Relaxed crystal structures

HfTiV4 (R3m), relaxed in r2SCAN:
{"group": "R3m", "cell": {"a": 5.226, "c": 12.122}, "sites": [["Hf", "3a", 0, 0, 0], ["Ti", "3a", 0, 0, 0.247], ["V", "3a", 0, 0, 0.6247], ["V", "9b", 0.166, 0.834, 0.456]]}

HfTiNb2 (F-43m), relaxed in r2SCAN:
{"group": "F-43m", "cell": {"a": 6.718}, "sites": [["Nb", "4a", 0, 0, 0], ["Nb", "4c", 0.25, 0.25, 0.25], ["Hf", "4b", 0.5, 0.5, 0.5], ["Ti", "4d", 0.75, 0.75, 0.75]]}

HfTi2Nb4 (R-3m), relaxed in r2SCAN:
{"group": "R-3m", "cell": {"a": 4.637, "c": 20.713}, "sites": [["Hf", "3a", 0, 0, 0], ["Ti", "6c", 0, 0, 0.1418], ["Nb", "6c", 0, 0, 0.2792], ["Nb", "6c", 0, 0, 0.4281]]}

HfTi2Nb4Mo (R-3m), relaxed in r2SCAN:
{"group": "R-3m", "cell": {"a": 4.639, "c": 22.96}, "sites": [["Hf", "3a", 0, 0, 0], ["Ti", "6c", 0, 0, 0.1309], ["Nb", "6c", 0, 0, 0.254], ["Nb", "6c", 0, 0, 0.3834], ["Mo", "3b", 0, 0, 0.5]]}

HfTi2Nb4Mo (R-3m), relaxed in PBEsol:
{"group": "R-3m", "cell": {"a": 4.592, "c": 22.734}, "sites": [["Hf", "3a", 0, 0, 0], ["Ti", "6c", 0, 0, 0.1309], ["Nb", "6c", 0, 0, 0.253], ["Nb", "6c", 0, 0, 0.383], ["Mo", "3b", 0, 0, 0.5]]}

HfTi5Sb2 (P-4m2), relaxed in r2SCAN:
{"group": "P-4m2", "cell": {"a": 5.292, "c": 5.291}, "sites": [["Hf", "1a", 0, 0, 0], ["Ti", "1d", 0, 0, 0.5], ["Ti", "4k", 0.2496, 0.5, 0.2448], ["Sb", "2g", 0, 0.5, 0.7434]]}

HfTi2Nb6Mo (R-3m), relaxed in r2SCAN:
{"group": "R-3m", "cell": {"a": 4.623, "c": 28.908}, "sites": [["Hf", "3a", 0, 0, 0], ["Nb", "6c", 0, 0, 0.1004], ["Ti", "6c", 0, 0, 0.1957], ["Nb", "6c", 0, 0, 0.2961], ["Nb", "6c", 0, 0, 0.4039], ["Mo", "3b", 0, 0, 0.5]]}

HfTi4Mo3 (R-3m), relaxed in r2SCAN:
{"group": "R-3m", "cell": {"a": 4.524, "c": 22.816}, "sites": [["Hf", "3a", 0, 0, 0], ["Ti", "6c", 0, 0, 0.131], ["Ti", "6c", 0, 0, 0.2573], ["Mo", "6c", 0, 0, 0.3831], ["Mo", "3b", 0, 0, 0.5]]}

HfTi4W3 (R-3m), relaxed in r2SCAN:
{"group": "R-3m", "cell": {"a": 4.551, "c": 22.706}, "sites": [["Hf", "3a", 0, 0, 0], ["Ti", "6c", 0, 0, 0.1291], ["Ti", "6c", 0, 0, 0.2566], ["W", "6c", 0, 0, 0.3833], ["W", "3b", 0, 0, 0.5]]}

HfTi3Nb2Mo2 (R3m), relaxed in r2SCAN:
{"group": "R3m", "cell": {"a": 4.574, "c": 22.934}, "sites": [["Hf", "3a", 0, 0, 0], ["Ti", "3a", 0, 0, 0.1303], ["Nb", "3a", 0, 0, 0.251], ["Mo", "3a", 0, 0, 0.3792], ["Mo", "3a", 0, 0, 0.4923], ["Nb", "3a", 0, 0, 0.6131], ["Ti", "3a", 0, 0, 0.7424], ["Ti", "3a", 0, 0, 0.8679]]}

HfTi2Nb4Mo (C2/m), relaxed in r2SCAN:
{"group": "C2/m", "cell": {"a": 20.348, "b": 4.624, "c": 9.403, "beta": 103.58}, "sites": [["Hf", "2a", 0, 0, 0], ["Hf", "4i", 0.3294, 0, 0.6567], ["Ti", "4i", 0.0843, 0, 0.7821], ["Ti", "4i", 0.1693, 0, 0.571], ["Ti", "4i", 0.2598, 0, 0.3439], ["Nb", "4i", 0.0785, 0, 0.2998], ["Nb", "4i", 0.1637, 0, 0.0885], ["Nb", "4i", 0.2453, 0, 0.8765], ["Nb", "4i", 0.4116, 0, 0.9682], ["Nb", "4i", 0.4188, 0, 0.4479], ["Nb", "4i", 0.4969, 0, 0.7527], ["Mo", "2c", 0, 0, 0.5], ["Mo", "4i", 0.3356, 0, 0.1662]]}

HfTi2Nb4Mo (R3m), relaxed in r2SCAN:
{"group": "R3m", "cell": {"a": 4.641, "c": 22.947}, "sites": [["Hf", "3a", 0, 0, 0], ["Ti", "3a", 0, 0, 0.1294], ["Nb", "3a", 0, 0, 0.2525], ["Mo", "3a", 0, 0, 0.3763], ["Nb", "3a", 0, 0, 0.494], ["Nb", "3a", 0, 0, 0.6152], ["Nb", "3a", 0, 0, 0.7441], ["Ti", "3a", 0, 0, 0.8697]]}
